Relaxed structures from a DFT study of Cu at the (20-21)[1-210] symmetric tilt grain boundary in hcp Ru

They can include metastable forms and reference structures, such as a clean host or a free molecule. Learned potentials proposed many of the starting structures, and made any amorphous part.

A slab (CuRu131), relaxed in r2SCAN with the first 18 atoms held:
132
Lattice="8.1123 0 0 -4.0562 8.8405 0 0 0 36.81" pbc="T T F"
Ru -2.703 6.355 17.641
Ru 0.001 6.355 17.641
Ru 2.705 6.355 17.641
Ru -1.351 4.115 17.792
Ru 1.353 4.115 17.792
Ru 4.057 4.115 17.792
Ru 1.353 1.653 18.969
Ru 4.057 1.653 18.969
Ru 6.761 1.653 18.969
Ru -1.351 8.226 18.97
Ru 1.353 8.226 18.97
Ru 4.057 8.226 18.97
Ru -1.351 4.113 20.148
Ru 1.353 4.113 20.148
Ru 4.057 4.113 20.148
Ru -2.703 6.352 20.296
Ru 0.001 6.352 20.296
Ru 2.705 6.352 20.296
Ru 0.001 0.593 6.502
Ru 2.705 0.593 6.502
Ru 5.409 0.593 6.502
Ru -2.706 7.221 6.694
Ru -0.002 7.221 6.694
Ru 2.703 7.221 6.694
Ru 0.002 4.711 7.568
Ru 2.706 4.711 7.568
Ru 5.411 4.711 7.568
Ru 1.355 2.49 7.721
Ru 4.06 2.49 7.721
Ru 6.764 2.49 7.721
Ru -2.704 8.823 8.64
Ru 0 8.823 8.64
Ru 2.704 8.823 8.64
Ru -1.354 6.582 8.838
Ru 1.351 6.582 8.838
Ru 4.055 6.582 8.838
Ru -1.352 4.133 9.763
Ru 1.353 4.133 9.763
Ru 4.057 4.133 9.763
Ru 0 1.863 9.946
Ru 2.704 1.863 9.946
Ru 5.408 1.863 9.946
Ru -1.351 8.225 10.924
Ru 1.353 8.225 10.924
Ru 4.057 8.225 10.924
Ru -2.704 5.959 11.106
Ru 0 5.959 11.106
Ru 2.704 5.959 11.106
Ru 0.002 3.487 12.048
Ru 2.706 3.487 12.048
Ru 5.41 3.487 12.048
Ru 1.351 1.233 12.228
Ru 4.055 1.233 12.228
Ru 6.759 1.233 12.228
Ru -2.703 7.612 13.176
Ru 0.001 7.612 13.176
Ru 2.705 7.612 13.176
Ru -1.354 5.35 13.356
Ru 1.35 5.35 13.356
Ru 4.054 5.35 13.356
Ru 1.353 2.865 14.298
Ru 4.057 2.865 14.298
Ru 6.761 2.865 14.298
Ru 0 0.615 14.486
Ru 2.704 0.615 14.487
Ru 5.408 0.615 14.487
Ru -1.352 6.997 15.449
Ru 1.352 6.997 15.449
Ru 4.056 6.997 15.448
Ru 0.001 4.714 15.583
Ru 2.705 4.714 15.584
Ru 5.409 4.714 15.584
Ru 0 2.251 16.598
Ru 2.705 2.25 16.598
Ru 5.408 2.25 16.598
Ru 1.351 0.007 16.762
Ru 4.055 0.007 16.762
Ru 6.759 0.007 16.762
Ru 1.351 0.005 21.171
Ru 4.055 0.005 21.17
Ru 6.759 0.005 21.171
Ru 2.704 2.25 21.344
Ru 5.409 2.25 21.344
Ru 0 2.25 21.343
Ru 0.001 4.718 22.355
Ru 2.705 4.72 22.358
Ru 5.408 4.72 22.358
Ru -1.352 6.997 22.49
Ru 1.353 6.997 22.49
Ru 4.057 6.997 22.491
Ru 0 0.612 23.45
Ru 2.705 0.612 23.453
Ru 5.407 0.612 23.453
Ru 1.357 2.864 23.625
Ru 4.057 2.863 23.622
Ru 6.757 2.864 23.625
Ru 4.055 5.343 24.59
Ru -1.353 5.355 24.585
Ru 1.35 5.355 24.585
Ru -2.704 7.606 24.767
Ru 0.001 7.606 24.77
Ru 2.706 7.605 24.768
Ru 1.351 1.227 25.695
Ru 4.056 1.235 25.695
Ru 6.759 1.227 25.695
Ru 0 3.498 25.873
Ru 2.696 3.503 25.895
Ru 5.418 3.504 25.895
Ru -2.698 5.976 26.874
Ru 0 5.97 26.871
Ru 2.698 5.976 26.875
Ru -1.351 8.246 27.041
Ru 1.353 8.245 27.042
Ru 4.057 8.246 27.045
Ru -0.001 1.853 27.945
Ru 2.699 1.852 27.973
Ru 5.413 1.852 27.973
Ru -1.343 4.083 28.126
Ru 1.344 4.083 28.125
Ru 4.057 4.086 28.172
Ru -1.357 6.606 29.093
Ru 1.357 6.607 29.094
Ru 4.057 6.623 29.083
Ru -2.697 8.835 29.239
Ru 0.003 8.814 29.236
Ru 2.703 8.834 29.239
Ru 1.3 2.512 30.112
Ru 4.054 2.459 30.113
Ru 6.805 2.513 30.112
Ru 2.723 4.677 30.281
Ru 5.389 4.678 30.284
Cu 0 4.758 30.315

A slab (CuRu131), relaxed in r2SCAN with the first 18 atoms held:
132
Lattice="8.1123 0 0 -4.0562 8.8405 0 0 0 36.81" pbc="T T F"
Ru -2.703 6.355 17.641
Ru 0.001 6.355 17.641
Ru 2.705 6.355 17.641
Ru -1.351 4.115 17.792
Ru 1.353 4.115 17.792
Ru 4.057 4.115 17.792
Ru 1.353 1.653 18.969
Ru 4.057 1.653 18.969
Ru 6.761 1.653 18.969
Ru -1.351 8.226 18.97
Ru 1.353 8.226 18.97
Ru 4.057 8.226 18.97
Ru -1.351 4.113 20.148
Ru 1.353 4.113 20.148
Ru 4.057 4.113 20.148
Ru -2.703 6.352 20.296
Ru 0.001 6.352 20.296
Ru 2.705 6.352 20.296
Ru 0.001 0.591 6.507
Ru 2.697 0.586 6.526
Ru 5.417 0.584 6.526
Cu -0.001 7.152 6.631
Ru -2.72 7.219 6.709
Ru 2.719 7.218 6.708
Ru 0.003 4.706 7.566
Ru 2.699 4.724 7.572
Ru 5.416 4.722 7.571
Ru 1.352 2.485 7.707
Ru 4.058 2.483 7.716
Ru 6.765 2.485 7.706
Ru 4.056 0.011 8.638
Ru -2.697 8.829 8.656
Ru 2.698 8.83 8.656
Ru 4.055 6.587 8.842
Ru -1.357 6.588 8.858
Ru 1.355 6.59 8.859
Ru -1.35 4.127 9.756
Ru 1.351 4.128 9.757
Ru 4.057 4.133 9.767
Ru 0 1.863 9.948
Ru 2.707 1.867 9.944
Ru 5.405 1.867 9.945
Ru -1.349 8.232 10.932
Ru 1.351 8.232 10.933
Ru 4.057 8.229 10.932
Ru -2.693 5.969 11.094
Ru 0 5.963 11.1
Ru 2.693 5.969 11.094
Ru 2.706 3.498 12.045
Ru 5.409 3.497 12.045
Ru 0.002 3.492 12.052
Ru 1.352 1.239 12.227
Ru 4.055 1.238 12.231
Ru 6.758 1.239 12.227
Ru -2.704 7.613 13.173
Ru 0.001 7.613 13.18
Ru 2.705 7.613 13.174
Ru -1.356 5.352 13.359
Ru 1.352 5.352 13.359
Ru 4.054 5.353 13.358
Ru 1.353 2.867 14.3
Ru 4.057 2.869 14.299
Ru 6.761 2.868 14.299
Ru 0 0.616 14.489
Ru 2.704 0.618 14.487
Ru 5.408 0.618 14.487
Ru 4.056 6.997 15.449
Ru -1.351 7 15.451
Ru 1.351 6.999 15.451
Ru 0.001 4.717 15.582
Ru 2.703 4.716 15.581
Ru 5.41 4.716 15.581
Ru 0 2.251 16.597
Ru 2.705 2.252 16.598
Ru 5.408 2.252 16.598
Ru 1.351 0.008 16.762
Ru 4.055 0.008 16.763
Ru 6.76 0.008 16.762
Ru 1.351 0.004 21.171
Ru 4.055 0.004 21.171
Ru 6.759 0.004 21.171
Ru 0 2.25 21.342
Ru 2.704 2.249 21.343
Ru 5.408 2.249 21.343
Ru 0.001 4.718 22.356
Ru 2.705 4.718 22.356
Ru 5.409 4.718 22.356
Ru -1.352 6.997 22.492
Ru 1.352 6.997 22.492
Ru 4.056 6.997 22.492
Ru 0 0.612 23.451
Ru 2.704 0.612 23.451
Ru 5.408 0.612 23.451
Ru 1.353 2.864 23.625
Ru 4.057 2.864 23.625
Ru 6.761 2.864 23.625
Ru -1.353 5.35 24.587
Ru 1.351 5.35 24.587
Ru 4.055 5.35 24.586
Ru -2.703 7.605 24.767
Ru 0.001 7.605 24.767
Ru 2.706 7.605 24.767
Ru 1.352 1.231 25.695
Ru 4.056 1.231 25.695
Ru 6.76 1.231 25.695
Ru 0 3.495 25.88
Ru 2.705 3.495 25.88
Ru 5.409 3.495 25.88
Ru -2.704 5.972 26.866
Ru 0 5.972 26.866
Ru 2.704 5.972 26.866
Ru -1.351 8.244 27.045
Ru 1.353 8.244 27.045
Ru 4.057 8.244 27.045
Ru -0.001 1.856 27.967
Ru 2.703 1.856 27.967
Ru 5.407 1.856 27.967
Ru -1.352 4.096 28.168
Ru 1.352 4.096 28.168
Ru 4.056 4.096 28.168
Ru -1.348 6.604 29.09
Ru 1.356 6.604 29.09
Ru 4.06 6.604 29.09
Ru -2.702 8.826 29.238
Ru 0.003 8.825 29.238
Ru 2.707 8.826 29.238
Ru 1.35 2.49 30.113
Ru 4.054 2.49 30.113
Ru 6.759 2.49 30.113
Ru 0 4.704 30.305
Ru 2.704 4.704 30.305
Ru 5.409 4.704 30.304

A slab (CuRu132), relaxed in r2SCAN with the first 18 atoms held:
133
Lattice="8.1123 0 0 -4.0562 8.8405 0 0 0 36.81" pbc="T T F"
Ru -2.703 6.355 17.641
Ru 0.001 6.355 17.641
Ru 2.705 6.355 17.641
Ru -1.351 4.115 17.792
Ru 1.353 4.115 17.792
Ru 4.057 4.115 17.792
Ru 1.353 1.653 18.969
Ru 4.057 1.653 18.969
Ru 6.761 1.653 18.969
Ru -1.351 8.226 18.97
Ru 1.353 8.226 18.97
Ru 4.057 8.226 18.97
Ru -1.351 4.113 20.148
Ru 1.353 4.113 20.148
Ru 4.057 4.113 20.148
Ru -2.703 6.352 20.296
Ru 0.001 6.352 20.296
Ru 2.705 6.352 20.296
Cu 0.004 2.989 5.656
Ru 0.001 0.566 6.481
Ru 2.702 0.602 6.488
Ru 5.411 0.603 6.49
Ru -2.7 7.227 6.689
Ru -0.001 7.236 6.691
Ru 2.698 7.227 6.69
Ru 0.003 4.73 7.565
Ru 2.707 4.715 7.563
Ru 5.41 4.715 7.563
Ru 1.373 2.487 7.73
Ru 4.059 2.487 7.726
Ru 6.745 2.487 7.73
Ru -2.702 8.823 8.639
Ru 0 8.818 8.641
Ru 2.703 8.823 8.639
Ru -1.352 6.58 8.836
Ru 1.35 6.579 8.836
Ru 4.055 6.584 8.834
Ru -1.355 4.139 9.768
Ru 1.356 4.138 9.768
Ru 4.057 4.138 9.762
Ru 2.703 1.864 9.944
Ru 5.41 1.864 9.943
Ru 0 1.865 9.951
Ru -1.352 8.229 10.924
Ru 1.354 8.229 10.924
Ru 4.057 8.226 10.921
Ru -2.705 5.961 11.105
Ru 0 5.96 11.106
Ru 2.705 5.962 11.105
Ru 0.001 3.489 12.049
Ru 2.705 3.487 12.048
Ru 5.411 3.487 12.048
Ru 1.35 1.235 12.228
Ru 4.055 1.233 12.237
Ru 6.76 1.235 12.228
Ru -2.703 7.614 13.176
Ru 0.001 7.612 13.175
Ru 2.705 7.613 13.175
Ru -1.354 5.353 13.356
Ru 1.35 5.353 13.356
Ru 4.054 5.351 13.356
Ru 1.353 2.866 14.298
Ru 4.057 2.866 14.3
Ru 6.761 2.866 14.298
Ru 0 0.616 14.488
Ru 2.705 0.617 14.487
Ru 5.407 0.616 14.486
Ru -1.353 6.997 15.449
Ru 1.352 6.998 15.449
Ru 4.056 6.998 15.45
Ru 0.001 4.714 15.583
Ru 2.705 4.715 15.583
Ru 5.409 4.715 15.583
Ru 0 2.251 16.599
Ru 2.704 2.251 16.598
Ru 5.409 2.251 16.598
Ru 1.35 0.007 16.762
Ru 4.055 0.007 16.763
Ru 6.76 0.007 16.762
Ru 1.351 0.005 21.171
Ru 4.055 0.005 21.171
Ru 6.759 0.005 21.171
Ru 0 2.249 21.343
Ru 2.704 2.249 21.343
Ru 5.408 2.249 21.343
Ru 0.001 4.718 22.356
Ru 2.705 4.718 22.356
Ru 5.409 4.718 22.356
Ru -1.352 6.998 22.491
Ru 1.352 6.998 22.491
Ru 4.056 6.998 22.491
Ru 0 0.612 23.451
Ru 2.704 0.612 23.451
Ru 5.408 0.612 23.451
Ru 1.353 2.864 23.625
Ru 4.057 2.864 23.625
Ru 6.761 2.864 23.625
Ru -1.353 5.351 24.586
Ru 1.351 5.351 24.586
Ru 4.055 5.351 24.586
Ru -2.703 7.605 24.767
Ru 0.001 7.605 24.767
Ru 2.705 7.605 24.767
Ru 1.351 1.231 25.695
Ru 4.056 1.231 25.695
Ru 6.76 1.231 25.695
Ru 0 3.495 25.88
Ru 2.704 3.495 25.88
Ru 5.409 3.495 25.88
Ru -2.704 5.972 26.866
Ru 0 5.972 26.866
Ru 2.704 5.972 26.866
Ru -1.351 8.244 27.045
Ru 1.353 8.244 27.045
Ru 4.057 8.244 27.045
Ru -0.001 1.856 27.967
Ru 2.703 1.856 27.967
Ru 5.407 1.856 27.967
Ru -1.352 4.096 28.168
Ru 1.352 4.096 28.168
Ru 4.056 4.096 28.168
Ru -1.348 6.604 29.09
Ru 1.356 6.604 29.09
Ru 4.06 6.604 29.09
Ru -2.702 8.826 29.238
Ru 0.002 8.826 29.238
Ru 2.707 8.826 29.238
Ru 1.35 2.491 30.112
Ru 4.054 2.49 30.112
Ru 6.758 2.491 30.112
Ru 0 4.704 30.304
Ru 2.705 4.704 30.304
Ru 5.409 4.704 30.304
